Relaxed crystal structures

ErNiSb2 (P4/nmm), relaxed in r2SCAN:
{"group": "P4/nmm", "origin": 2, "cell": {"a": 4.327, "c": 9.286}, "sites": [["Er", "2c", 0.25, 0.25, 0.238], ["Ni", "2a", 0.75, 0.25, 0], ["Sb", "2b", 0.75, 0.25, 0.5], ["Sb", "2c", 0.25, 0.25, 0.8591]]}

GdRuSb2 (P4/nmm), relaxed in r2SCAN:
{"group": "P4/nmm", "origin": 2, "cell": {"a": 4.392, "c": 9.706}, "sites": [["Gd", "2c", 0.25, 0.25, 0.2444], ["Ru", "2a", 0.75, 0.25, 0], ["Sb", "2b", 0.75, 0.25, 0.5], ["Sb", "2c", 0.25, 0.25, 0.8533]]}
